Relaxed structures from a DFT study of Mg at the coincidence interface of Mo(110) with Ru(0001)

They can include metastable forms and reference structures, such as a clean host or a free molecule. Learned potentials proposed many of the starting structures, and made any amorphous part.

A periodic cell (MgMo89Ru64), relaxed in r2SCAN with the first 31 atoms held:
154
Lattice="-5.4571 -7.7175 0 11.8238 -2.5725 0 -0.0549 -0.0776 21.9907" pbc="T T T"
Ru -0.762 -8.306 18.39
Ru -5.352 -7.652 18.4
Ru 6.519 -7.525 18.443
Ru 1.784 -7.045 18.424
Ru 4.373 -6.079 18.427
Ru -0.421 -5.485 18.424
Ru 6.842 -4.699 18.4
Ru 9.372 -3.754 18.443
Ru 4.514 -3.25 18.439
Ru -0.374 -2.723 18.427
Ru 2.247 -1.646 18.439
Ru 4.053 -8.742 18.524
Ru -2.884 -6.584 18.488
Ru 9.046 -6.485 18.524
Ru 7.026 -2.016 18.488
Ru 2.083 -4.283 18.559
Mo -3.232 -7.916 20.695
Mo 2.267 -7.928 20.73
Mo 4.991 -7.882 20.741
Mo 7.729 -7.918 20.704
Mo -0.415 -7.815 20.73
Mo 1.317 -5.367 20.724
Mo 6.768 -5.431 20.709
Mo -1.415 -5.324 20.73
Mo 4.039 -5.251 20.724
Mo 9.545 -5.314 20.741
Mo 0.518 -2.761 20.724
Mo 5.887 -2.788 20.695
Mo 11.262 -2.821 20.709
Mo 3.181 -2.73 20.727
Mo 8.598 -2.744 20.704
Mo 1.394 -9.117 0.948
Mo 6.848 -9.126 0.949
Mo -2.247 -6.541 0.946
Mo 5.036 -3.967 0.949
Mo 4.118 -9.122 0.955
Mo 0.493 -6.538 0.975
Mo 3.209 -6.534 0.963
Mo 5.941 -6.549 0.963
Mo 8.662 -6.546 0.953
Mo -0.418 -3.971 0.963
Mo 2.306 -3.962 0.968
Mo 7.753 -3.977 0.951
Mo 10.485 -3.975 0.962
Mo 1.396 -1.391 0.954
Mo 4.129 -1.387 0.951
Mo -3.152 -7.831 3.184
Mo -0.425 -7.822 3.18
Mo 2.306 -7.829 3.181
Mo 5.029 -7.829 3.178
Mo 7.76 -7.834 3.18
Mo -1.337 -5.253 3.172
Mo 4.126 -5.252 3.179
Mo 6.847 -5.258 3.174
Mo 9.582 -5.259 3.182
Mo 1.395 -5.25 3.187
Mo 0.487 -2.677 3.185
Mo 3.218 -2.678 3.179
Mo 5.939 -2.681 3.181
Mo 8.667 -2.686 3.176
Mo 11.393 -2.687 3.171
Mo 1.394 -9.113 5.4
Mo 4.128 -9.118 5.408
Mo 6.846 -9.115 5.4
Mo -2.243 -6.54 5.405
Mo 0.485 -6.537 5.408
Mo 3.215 -6.536 5.405
Mo 5.938 -6.543 5.403
Mo 8.669 -6.541 5.402
Mo -0.423 -3.967 5.409
Mo 2.312 -3.965 5.411
Mo 5.028 -3.964 5.415
Mo 7.757 -3.969 5.4
Mo 10.485 -3.968 5.407
Mo 1.393 -1.393 5.398
Mo 4.128 -1.396 5.414
Mo -3.139 -7.812 7.621
Mo -0.414 -7.818 7.612
Mo 2.31 -7.819 7.628
Mo 5.022 -7.824 7.612
Mo 7.759 -7.829 7.618
Mo 4.132 -5.252 7.636
Mo 6.851 -5.264 7.626
Mo 9.571 -5.258 7.614
Mo -1.335 -5.246 7.631
Mo 1.406 -5.245 7.625
Mo 0.472 -2.693 7.623
Mo 5.949 -2.685 7.635
Mo 8.656 -2.675 7.622
Mo 3.198 -2.654 7.663
Mo 11.413 -2.699 7.652
Mo 6.836 -9.077 9.824
Mo 0.46 -6.559 9.827
Mo 7.726 -3.988 9.839
Mo 1.429 -9.151 9.863
Mo 4.146 -9.078 9.86
Mo 5.967 -6.635 9.85
Mo -2.308 -6.54 9.854
Mo 3.213 -6.479 9.871
Mo 8.706 -6.524 9.86
Mo 2.315 -4.027 9.878
Mo 5 -3.971 9.878
Mo 10.32 -3.988 9.859
Mo -0.358 -3.939 9.864
Mg 1.38 -1.423 9.926
Mo 4.253 -1.295 9.851
Ru 8.075 -7.762 12.031
Ru 8.628 -2.359 12.025
Ru 0.817 -8.305 12.148
Ru -1.303 -6.821 12.145
Ru 1.162 -5.609 12.054
Ru 3.639 -4.584 12.139
Ru 6.172 -3.365 12.106
Ru 3.741 -1.928 12.135
Ru 5.674 -8.882 12.155
Ru -3.861 -7.819 12.169
Ru 3.376 -7.357 12.164
Ru 5.857 -6 12.189
Ru 8.38 -5.009 12.157
Ru -1.247 -4.075 12.162
Ru 1.295 -2.947 12.169
Ru -0.806 -1.297 12.176
Ru -0.732 -8.268 14.235
Ru 6.554 -7.542 14.245
Ru 1.796 -7.074 14.234
Ru -2.941 -6.585 14.239
Ru -0.455 -5.482 14.227
Ru 9.34 -3.72 14.241
Ru 4.544 -3.27 14.249
Ru 7.041 -2.066 14.242
Ru 2.216 -1.627 14.245
Ru 6.372 -10.265 14.262
Ru 4.068 -8.742 14.285
Ru 9.041 -6.471 14.285
Ru 4.29 -6.001 14.257
Ru 6.835 -4.798 14.256
Ru 2.045 -4.335 14.268
Ru -0.277 -2.771 14.254
Ru 5.646 -8.839 16.341
Ru 0.872 -8.361 16.331
Ru -3.831 -7.883 16.303
Ru 8.138 -7.754 16.319
Ru -1.358 -6.784 16.324
Ru 5.911 -6.088 16.342
Ru 1.141 -5.61 16.296
Ru 8.422 -5.014 16.34
Ru 3.626 -4.56 16.336
Ru -1.18 -4.071 16.346
Ru 6.117 -3.34 16.302
Ru 1.304 -2.919 16.336
Ru 8.613 -2.303 16.32
Ru 3.806 -1.841 16.301
Ru -0.902 -1.275 16.335
Ru 3.366 -7.288 16.351

A periodic cell (MgMo89Ru64), relaxed in r2SCAN with the first 31 atoms held:
154
Lattice="-5.4571 -7.7175 0 11.8238 -2.5725 0 -0.0549 -0.0776 21.9907" pbc="T T T"
Ru -0.762 -8.306 18.39
Ru -5.352 -7.652 18.4
Ru 6.519 -7.525 18.443
Ru 1.784 -7.045 18.424
Ru 4.373 -6.079 18.427
Ru -0.421 -5.485 18.424
Ru 6.842 -4.699 18.4
Ru 9.372 -3.754 18.443
Ru 4.514 -3.25 18.439
Ru -0.374 -2.723 18.427
Ru 2.247 -1.646 18.439
Ru 4.053 -8.742 18.524
Ru -2.884 -6.584 18.488
Ru 9.046 -6.485 18.524
Ru 7.026 -2.016 18.488
Ru 2.083 -4.283 18.559
Mo -3.232 -7.916 20.695
Mo 2.267 -7.928 20.73
Mo 4.991 -7.882 20.741
Mo 7.729 -7.918 20.704
Mo -0.415 -7.815 20.73
Mo 1.317 -5.367 20.724
Mo 6.768 -5.431 20.709
Mo -1.415 -5.324 20.73
Mo 4.039 -5.251 20.724
Mo 9.545 -5.314 20.741
Mo 0.518 -2.761 20.724
Mo 5.887 -2.788 20.695
Mo 11.262 -2.821 20.709
Mo 3.181 -2.73 20.727
Mo 8.598 -2.744 20.704
Mo 1.398 -9.114 0.947
Mo -2.244 -6.539 0.946
Mo 5.042 -3.966 0.947
Mo 1.397 -1.386 0.948
Mo 4.122 -9.12 0.955
Mo 6.851 -9.122 0.951
Mo 0.493 -6.533 0.981
Mo 3.213 -6.532 0.963
Mo 5.942 -6.545 0.965
Mo 8.667 -6.545 0.955
Mo -0.414 -3.967 0.962
Mo 2.31 -3.96 0.968
Mo 7.756 -3.974 0.951
Mo 10.489 -3.973 0.964
Mo 4.132 -1.386 0.95
Mo -3.142 -7.824 3.183
Mo -0.414 -7.816 3.179
Mo 2.313 -7.823 3.178
Mo 5.036 -7.823 3.18
Mo 7.767 -7.826 3.176
Mo 6.855 -5.254 3.174
Mo 9.587 -5.252 3.179
Mo -1.331 -5.247 3.178
Mo 1.403 -5.248 3.189
Mo 4.129 -5.244 3.185
Mo 0.497 -2.676 3.186
Mo 3.225 -2.671 3.173
Mo 5.946 -2.673 3.183
Mo 8.675 -2.68 3.175
Mo 11.402 -2.681 3.174
Mo 1.408 -9.106 5.402
Mo 4.127 -9.1 5.409
Mo 6.863 -9.108 5.397
Mo -2.234 -6.53 5.404
Mo 0.497 -6.529 5.401
Mo 3.228 -6.532 5.41
Mo 5.952 -6.534 5.402
Mo 8.687 -6.537 5.409
Mo -0.416 -3.954 5.408
Mo 2.318 -3.956 5.421
Mo 5.042 -3.958 5.41
Mo 7.767 -3.96 5.398
Mo 10.498 -3.961 5.404
Mo 1.406 -1.386 5.409
Mo 4.133 -1.386 5.412
Mo -3.142 -7.812 7.636
Mo -0.411 -7.823 7.601
Mo 5.055 -7.822 7.612
Mo 7.773 -7.816 7.615
Mo 1.424 -5.214 7.619
Mo 4.149 -5.238 7.638
Mo 6.863 -5.247 7.624
Mo 9.585 -5.238 7.611
Mo 0.5 -2.658 7.639
Mo 3.237 -2.653 7.647
Mo 5.958 -2.668 7.636
Mo 8.681 -2.671 7.617
Mo 11.408 -2.674 7.625
Mo 2.304 -7.79 7.657
Mo -1.293 -5.247 7.658
Mo 6.857 -9.131 9.838
Mo 5.997 -6.617 9.848
Mo 3.32 -6.454 9.849
Mo 7.749 -3.971 9.835
Mo 10.408 -3.952 9.848
Mo -0.374 -3.847 9.848
Mo 1.445 -9.212 9.867
Mo 4.138 -9.052 9.861
Mg 0.47 -6.571 9.891
Mo -2.347 -6.531 9.862
Mo 8.729 -6.507 9.861
Mo 2.308 -3.97 9.883
Mo 5.025 -3.957 9.889
Mo 1.414 -1.403 9.89
Mo 4.213 -1.271 9.856
Ru 8.083 -7.764 12.027
Ru 8.625 -2.359 12.027
Ru 0.822 -8.35 12.146
Ru -3.895 -7.839 12.118
Ru -1.331 -6.824 12.145
Ru 1.171 -5.567 12.144
Ru 8.373 -5.012 12.15
Ru 3.63 -4.594 12.133
Ru 6.178 -3.385 12.116
Ru 1.271 -2.926 12.131
Ru 5.664 -8.88 12.15
Ru 3.355 -7.346 12.158
Ru 5.839 -6.013 12.189
Ru -1.231 -4.102 12.157
Ru 3.75 -1.921 12.152
Ru -0.804 -1.312 12.19
Ru -0.737 -8.27 14.227
Ru 6.557 -7.55 14.24
Ru 1.789 -7.084 14.231
Ru -2.942 -6.59 14.24
Ru -0.461 -5.492 14.232
Ru 9.333 -3.725 14.24
Ru 7.04 -2.072 14.241
Ru 6.372 -10.271 14.259
Ru 4.065 -8.742 14.277
Ru 9.041 -6.472 14.276
Ru 4.291 -6.007 14.262
Ru 6.831 -4.809 14.258
Ru 2.04 -4.342 14.259
Ru 4.54 -3.279 14.252
Ru -0.279 -2.774 14.263
Ru 2.208 -1.63 14.251
Ru 5.644 -8.841 16.34
Ru 0.865 -8.365 16.33
Ru -3.832 -7.884 16.302
Ru 8.138 -7.757 16.317
Ru 3.364 -7.291 16.344
Ru -1.362 -6.791 16.329
Ru 5.913 -6.095 16.342
Ru 1.14 -5.614 16.299
Ru 8.421 -5.018 16.341
Ru 3.622 -4.562 16.334
Ru -1.183 -4.075 16.344
Ru 10.918 -3.846 16.342
Ru 6.116 -3.342 16.301
Ru 1.306 -2.925 16.333
Ru 8.611 -2.305 16.318
Ru 3.807 -1.842 16.305

A periodic cell (MgMo89Ru64), relaxed in r2SCAN with the first 31 atoms held:
154
Lattice="-5.4571 -7.7175 0 11.8238 -2.5725 0 -0.0549 -0.0776 21.9907" pbc="T T T"
Ru -0.762 -8.306 18.39
Ru -5.352 -7.652 18.4
Ru 6.519 -7.525 18.443
Ru 1.784 -7.045 18.424
Ru 4.373 -6.079 18.427
Ru -0.421 -5.485 18.424
Ru 6.842 -4.699 18.4
Ru 9.372 -3.754 18.443
Ru 4.514 -3.25 18.439
Ru -0.374 -2.723 18.427
Ru 2.247 -1.646 18.439
Ru 4.053 -8.742 18.524
Ru -2.884 -6.584 18.488
Ru 9.046 -6.485 18.524
Ru 7.026 -2.016 18.488
Ru 2.083 -4.283 18.559
Mo -3.232 -7.916 20.695
Mo 2.267 -7.928 20.73
Mo 4.991 -7.882 20.741
Mo 7.729 -7.918 20.704
Mo -0.415 -7.815 20.73
Mo 1.317 -5.367 20.724
Mo 6.768 -5.431 20.709
Mo -1.415 -5.324 20.73
Mo 4.039 -5.251 20.724
Mo 9.545 -5.314 20.741
Mo 0.518 -2.761 20.724
Mo 5.887 -2.788 20.695
Mo 11.262 -2.821 20.709
Mo 3.181 -2.73 20.727
Mo 8.598 -2.744 20.704
Mo 1.4 -9.124 0.946
Mo -2.241 -6.55 0.943
Mo 7.758 -3.985 0.95
Mo 1.399 -1.397 0.95
Mo 4.124 -9.13 0.956
Mo 6.851 -9.131 0.95
Mo 5.942 -6.554 0.959
Mo 8.668 -6.555 0.955
Mo 0.495 -6.542 0.978
Mo 3.216 -6.544 0.963
Mo -0.414 -3.976 0.962
Mo 2.312 -3.97 0.967
Mo 5.043 -3.974 0.951
Mo 10.489 -3.982 0.964
Mo 4.134 -1.393 0.951
Mo -3.146 -7.841 3.181
Mo -0.413 -7.838 3.177
Mo 2.314 -7.842 3.178
Mo 5.04 -7.844 3.182
Mo 7.767 -7.845 3.169
Mo -1.329 -5.265 3.18
Mo 1.407 -5.267 3.182
Mo 4.134 -5.265 3.181
Mo 6.859 -5.273 3.175
Mo 9.588 -5.269 3.181
Mo 0.498 -2.694 3.179
Mo 3.225 -2.692 3.177
Mo 5.95 -2.695 3.179
Mo 8.674 -2.698 3.176
Mo 11.403 -2.702 3.174
Mo 1.414 -9.136 5.412
Mo 4.13 -9.132 5.4
Mo 6.862 -9.136 5.403
Mo -2.233 -6.561 5.402
Mo 0.501 -6.559 5.402
Mo 3.23 -6.557 5.407
Mo 5.953 -6.564 5.409
Mo 8.68 -6.562 5.399
Mo -0.402 -3.99 5.402
Mo 2.318 -3.981 5.418
Mo 5.049 -3.987 5.401
Mo 7.768 -3.984 5.404
Mo 10.501 -3.993 5.395
Mo 1.411 -1.418 5.402
Mo 4.139 -1.412 5.407
Mo -3.13 -7.855 7.63
Mo 5.043 -7.853 7.623
Mo 7.781 -7.857 7.621
Mo -0.407 -7.844 7.609
Mo 2.324 -7.847 7.628
Mo -1.316 -5.277 7.621
Mo 1.427 -5.279 7.621
Mo 4.146 -5.279 7.641
Mo 6.862 -5.286 7.628
Mo 9.588 -5.306 7.59
Mo 3.249 -2.705 7.633
Mo 5.951 -2.699 7.631
Mo 11.418 -2.696 7.6
Mo 0.489 -2.691 7.656
Mo 8.712 -2.728 7.656
Mo 6.855 -9.191 9.845
Mo 0.483 -6.604 9.819
Mo 7.676 -4.018 9.848
Mg 10.433 -4.032 9.832
Mo 1.436 -9.19 9.859
Mo 4.122 -9.05 9.878
Mo 5.99 -6.684 9.853
Mo -2.292 -6.562 9.858
Mo 3.241 -6.502 9.88
Mo 8.724 -6.534 9.857
Mo -0.325 -4.068 9.861
Mo 2.317 -3.996 9.88
Mo 5.029 -4.017 9.875
Mo 1.493 -1.448 9.867
Mo 4.214 -1.333 9.854
Ru 8.077 -7.75 12.025
Ru 8.608 -2.339 12.043
Ru 0.81 -8.293 12.137
Ru -3.902 -7.824 12.111
Ru -1.293 -6.803 12.135
Ru 1.146 -5.589 12.054
Ru 8.392 -4.984 12.149
Ru 3.64 -4.571 12.132
Ru 6.148 -3.348 12.12
Ru 1.235 -2.884 12.111
Ru 5.659 -8.848 12.15
Ru 3.365 -7.329 12.191
Ru 5.832 -5.983 12.18
Ru -1.255 -4.037 12.152
Ru 3.727 -1.907 12.161
Ru -0.849 -1.262 12.263
Ru 6.371 -10.246 14.25
Ru -0.743 -8.256 14.228
Ru 6.556 -7.531 14.242
Ru 1.781 -7.059 14.234
Ru -2.944 -6.578 14.24
Ru -0.465 -5.463 14.226
Ru 7.036 -2.055 14.248
Ru 2.2 -1.615 14.248
Ru 4.059 -8.727 14.288
Ru 9.033 -6.465 14.283
Ru 4.283 -5.988 14.261
Ru 6.83 -4.792 14.254
Ru 2.037 -4.32 14.259
Ru 9.308 -3.706 14.254
Ru 4.535 -3.262 14.251
Ru -0.28 -2.765 14.254
Ru 5.646 -8.832 16.338
Ru 0.865 -8.354 16.329
Ru -3.836 -7.875 16.301
Ru 8.136 -7.75 16.321
Ru -1.363 -6.777 16.328
Ru 5.91 -6.084 16.341
Ru 1.136 -5.601 16.294
Ru 8.417 -5.011 16.343
Ru 3.617 -4.552 16.337
Ru -1.184 -4.065 16.346
Ru 10.918 -3.836 16.341
Ru 6.112 -3.335 16.3
Ru 1.303 -2.915 16.334
Ru 8.607 -2.293 16.325
Ru 3.802 -1.834 16.308
Ru 3.361 -7.279 16.353

A periodic cell (MgMo89Ru64), relaxed in r2SCAN with the first 31 atoms held:
154
Lattice="-5.4571 -7.7175 0 11.8238 -2.5725 0 -0.0549 -0.0776 21.9907" pbc="T T T"
Ru -0.762 -8.306 18.39
Ru -5.352 -7.652 18.4
Ru 6.519 -7.525 18.443
Ru 1.784 -7.045 18.424
Ru 4.373 -6.079 18.427
Ru -0.421 -5.485 18.424
Ru 6.842 -4.699 18.4
Ru 9.372 -3.754 18.443
Ru 4.514 -3.25 18.439
Ru -0.374 -2.723 18.427
Ru 2.247 -1.646 18.439
Ru 4.053 -8.742 18.524
Ru -2.884 -6.584 18.488
Ru 9.046 -6.485 18.524
Ru 7.026 -2.016 18.488
Ru 2.083 -4.283 18.559
Mo -3.232 -7.916 20.695
Mo 2.267 -7.928 20.73
Mo 4.991 -7.882 20.741
Mo 7.729 -7.918 20.704
Mo -0.415 -7.815 20.73
Mo 1.317 -5.367 20.724
Mo 6.768 -5.431 20.709
Mo -1.415 -5.324 20.73
Mo 4.039 -5.251 20.724
Mo 9.545 -5.314 20.741
Mo 0.518 -2.761 20.724
Mo 5.887 -2.788 20.695
Mo 11.262 -2.821 20.709
Mo 3.181 -2.73 20.727
Mo 8.598 -2.744 20.704
Mo 1.395 -9.12 0.945
Mo 6.846 -9.129 0.95
Mo -2.247 -6.545 0.945
Mo 5.036 -3.97 0.949
Mo 7.753 -3.982 0.95
Mo 1.396 -1.394 0.95
Mo 4.117 -9.126 0.956
Mo 5.938 -6.552 0.962
Mo 8.664 -6.552 0.956
Mo 0.491 -6.537 0.977
Mo 3.212 -6.54 0.96
Mo -0.419 -3.971 0.959
Mo 2.308 -3.966 0.968
Mo 10.484 -3.979 0.963
Mo 4.13 -1.389 0.951
Mo -3.155 -7.836 3.179
Mo -0.424 -7.833 3.177
Mo 2.303 -7.836 3.18
Mo 5.03 -7.836 3.18
Mo 7.758 -7.839 3.175
Mo -1.336 -5.263 3.18
Mo 1.395 -5.26 3.178
Mo 4.123 -5.258 3.182
Mo 6.848 -5.266 3.17
Mo 9.579 -5.265 3.181
Mo 0.488 -2.688 3.182
Mo 3.217 -2.684 3.181
Mo 5.941 -2.691 3.178
Mo 8.666 -2.693 3.176
Mo 11.395 -2.694 3.171
Mo 1.396 -9.127 5.402
Mo 4.12 -9.125 5.396
Mo 6.853 -9.13 5.411
Mo 5.938 -6.555 5.403
Mo 8.668 -6.552 5.397
Mo -2.249 -6.548 5.399
Mo 0.487 -6.547 5.401
Mo 3.211 -6.546 5.411
Mo -0.42 -3.978 5.411
Mo 2.306 -3.973 5.411
Mo 5.041 -3.981 5.402
Mo 7.752 -3.978 5.41
Mo 10.486 -3.983 5.402
Mo 1.388 -1.398 5.404
Mo 4.125 -1.403 5.401
Mo -0.419 -7.82 7.59
Mo 2.31 -7.845 7.629
Mo 5.02 -7.841 7.618
Mo 7.756 -7.844 7.618
Mo -1.342 -5.264 7.628
Mo 1.393 -5.267 7.628
Mo 4.121 -5.27 7.635
Mo 6.856 -5.285 7.622
Mo 9.579 -5.278 7.616
Mo 0.478 -2.696 7.636
Mo 3.205 -2.71 7.606
Mo 8.669 -2.701 7.619
Mo 11.377 -2.694 7.625
Mo -3.138 -7.863 7.655
Mo 5.914 -2.686 7.656
Mo 6.844 -9.155 9.836
Mo 5.95 -6.658 9.85
Mo 0.45 -6.607 9.824
Mo 7.737 -3.996 9.837
Mg 4.176 -1.337 9.84
Mo 1.491 -9.186 9.872
Mo 4.128 -9.088 9.865
Mo -2.337 -6.484 9.875
Mo 3.198 -6.489 9.87
Mo 8.702 -6.534 9.861
Mo 5.044 -4.071 9.861
Mo -0.363 -3.978 9.868
Mo 2.313 -3.965 9.895
Mo 10.388 -4.012 9.853
Mo 1.306 -1.427 9.861
Ru 8.077 -7.748 12.048
Ru 1.155 -5.588 12.031
Ru 0.808 -8.291 12.132
Ru -3.859 -7.854 12.097
Ru -1.271 -6.816 12.132
Ru 3.658 -4.569 12.132
Ru 6.146 -3.353 12.093
Ru 1.281 -2.893 12.13
Ru 8.639 -2.356 12.051
Ru 5.664 -8.864 12.154
Ru 3.391 -7.345 12.163
Ru 5.86 -5.996 12.192
Ru 8.388 -5.005 12.153
Ru -1.245 -4.061 12.159
Ru 3.764 -1.894 12.239
Ru -0.799 -1.284 12.197
Ru -0.723 -8.249 14.249
Ru 6.561 -7.543 14.247
Ru 1.798 -7.071 14.227
Ru -2.942 -6.581 14.242
Ru -0.455 -5.478 14.227
Ru 9.336 -3.719 14.248
Ru 4.546 -3.271 14.248
Ru 7.046 -2.068 14.242
Ru 2.21 -1.621 14.248
Ru 6.384 -10.259 14.258
Ru 4.068 -8.74 14.283
Ru 9.04 -6.468 14.282
Ru 4.293 -5.996 14.259
Ru 6.835 -4.792 14.256
Ru 2.044 -4.338 14.265
Ru -0.27 -2.767 14.261
Ru 5.647 -8.838 16.342
Ru 0.876 -8.359 16.328
Ru -3.831 -7.881 16.303
Ru 8.14 -7.753 16.322
Ru -1.36 -6.778 16.327
Ru 5.915 -6.086 16.34
Ru 1.141 -5.613 16.293
Ru 8.422 -5.013 16.342
Ru 3.624 -4.557 16.335
Ru 10.925 -3.841 16.34
Ru 6.118 -3.34 16.3
Ru 1.308 -2.92 16.335
Ru 8.613 -2.299 16.323
Ru 3.808 -1.84 16.311
Ru 3.367 -7.286 16.351
Ru -1.181 -4.07 16.35

A periodic cell (MgMo89Ru64), relaxed in r2SCAN with the first 31 atoms held:
154
Lattice="-5.4571 -7.7175 0 11.8238 -2.5725 0 -0.0549 -0.0776 21.9907" pbc="T T T"
Ru -0.762 -8.306 18.39
Ru -5.352 -7.652 18.4
Ru 6.519 -7.525 18.443
Ru 1.784 -7.045 18.424
Ru 4.373 -6.079 18.427
Ru -0.421 -5.485 18.424
Ru 6.842 -4.699 18.4
Ru 9.372 -3.754 18.443
Ru 4.514 -3.25 18.439
Ru -0.374 -2.723 18.427
Ru 2.247 -1.646 18.439
Ru 4.053 -8.742 18.524
Ru -2.884 -6.584 18.488
Ru 9.046 -6.485 18.524
Ru 7.026 -2.016 18.488
Ru 2.083 -4.283 18.559
Mo -3.232 -7.916 20.695
Mo 2.267 -7.928 20.73
Mo 4.991 -7.882 20.741
Mo 7.729 -7.918 20.704
Mo -0.415 -7.815 20.73
Mo 1.317 -5.367 20.724
Mo 6.768 -5.431 20.709
Mo -1.415 -5.324 20.73
Mo 4.039 -5.251 20.724
Mo 9.545 -5.314 20.741
Mo 0.518 -2.761 20.724
Mo 5.887 -2.788 20.695
Mo 11.262 -2.821 20.709
Mo 3.181 -2.73 20.727
Mo 8.598 -2.744 20.704
Mo 1.397 -9.113 0.947
Mo 6.848 -9.119 0.947
Mo -2.245 -6.539 0.947
Mo 7.755 -3.974 0.949
Mo 4.133 -1.385 0.947
Mo 4.122 -9.12 0.956
Mo 0.492 -6.532 0.977
Mo 3.212 -6.532 0.962
Mo 5.942 -6.545 0.963
Mo 8.667 -6.544 0.955
Mo -0.415 -3.966 0.964
Mo 2.309 -3.959 0.967
Mo 5.038 -3.963 0.95
Mo 10.488 -3.972 0.961
Mo 1.399 -1.387 0.95
Mo -3.147 -7.821 3.174
Mo -0.42 -7.816 3.179
Mo 2.31 -7.822 3.178
Mo 5.034 -7.822 3.18
Mo 7.766 -7.826 3.178
Mo 6.853 -5.252 3.17
Mo -1.33 -5.245 3.182
Mo 1.402 -5.247 3.184
Mo 4.128 -5.245 3.179
Mo 9.583 -5.249 3.179
Mo 0.491 -2.673 3.184
Mo 3.218 -2.67 3.181
Mo 5.945 -2.675 3.18
Mo 8.671 -2.679 3.175
Mo 11.403 -2.682 3.175
Mo 1.4 -9.103 5.4
Mo 4.129 -9.103 5.397
Mo 6.859 -9.108 5.403
Mo -2.236 -6.531 5.404
Mo 0.499 -6.53 5.404
Mo 3.216 -6.523 5.417
Mo 5.947 -6.533 5.399
Mo 8.674 -6.527 5.397
Mo -0.414 -3.954 5.4
Mo 2.316 -3.957 5.415
Mo 5.039 -3.958 5.4
Mo 7.767 -3.961 5.407
Mo 10.489 -3.958 5.405
Mo 1.403 -1.383 5.407
Mo 4.131 -1.381 5.415
Mo -3.142 -7.813 7.64
Mo -0.411 -7.811 7.613
Mo 2.327 -7.815 7.625
Mo 5.042 -7.819 7.616
Mo 7.769 -7.819 7.613
Mo -1.328 -5.253 7.606
Mo 9.603 -5.259 7.632
Mo 4.143 -5.245 7.632
Mo 6.848 -5.244 7.618
Mo 3.234 -2.662 7.638
Mo 5.946 -2.665 7.638
Mo 8.664 -2.659 7.617
Mo 11.399 -2.668 7.625
Mo 0.502 -2.633 7.617
Mo 1.381 -5.215 7.656
Mo 6.874 -9.122 9.835
Mo 0.506 -6.624 9.832
Mo 8.655 -6.5 9.831
Mo 7.749 -3.976 9.834
Mo 1.424 -9.151 9.87
Mo 4.14 -9.06 9.857
Mo 5.98 -6.629 9.853
Mo -2.275 -6.487 9.869
Mo 3.228 -6.459 9.864
Mo 2.401 -3.953 9.88
Mo 5.026 -3.963 9.879
Mg -0.332 -3.936 9.887
Mo 10.365 -3.896 9.854
Mo 1.41 -1.417 9.882
Mo 4.188 -1.282 9.852
Ru 8.075 -7.754 12.028
Ru 1.162 -5.617 12.041
Ru 8.629 -2.362 12.033
Ru 5.661 -8.884 12.143
Ru -3.896 -7.834 12.116
Ru -1.293 -6.82 12.14
Ru 8.388 -5.019 12.149
Ru 3.639 -4.589 12.149
Ru 6.164 -3.364 12.108
Ru 1.271 -2.919 12.134
Ru 3.743 -1.933 12.149
Ru 0.807 -8.319 12.162
Ru 3.363 -7.36 12.156
Ru 5.843 -6.009 12.193
Ru -1.288 -4.075 12.217
Ru -0.803 -1.322 12.192
Ru -0.743 -8.273 14.235
Ru 6.553 -7.549 14.244
Ru 1.79 -7.075 14.237
Ru -2.941 -6.595 14.239
Ru -0.448 -5.493 14.227
Ru 9.334 -3.721 14.247
Ru 7.044 -2.072 14.245
Ru 2.208 -1.635 14.248
Ru 6.37 -10.273 14.254
Ru 4.065 -8.748 14.279
Ru 9.042 -6.477 14.28
Ru 4.286 -6.01 14.262
Ru 6.833 -4.805 14.252
Ru 2.047 -4.343 14.266
Ru 4.544 -3.277 14.255
Ru -0.269 -2.778 14.266
Ru 5.645 -8.843 16.342
Ru 0.868 -8.365 16.33
Ru -3.833 -7.887 16.301
Ru 8.135 -7.757 16.316
Ru 3.366 -7.293 16.349
Ru -1.363 -6.785 16.324
Ru 5.912 -6.094 16.34
Ru 1.141 -5.615 16.297
Ru 8.417 -5.017 16.338
Ru 3.623 -4.563 16.339
Ru 6.118 -3.344 16.301
Ru 1.307 -2.926 16.338
Ru 8.612 -2.303 16.323
Ru 3.804 -1.846 16.309
Ru -0.904 -1.277 16.336
Ru -1.182 -4.078 16.351
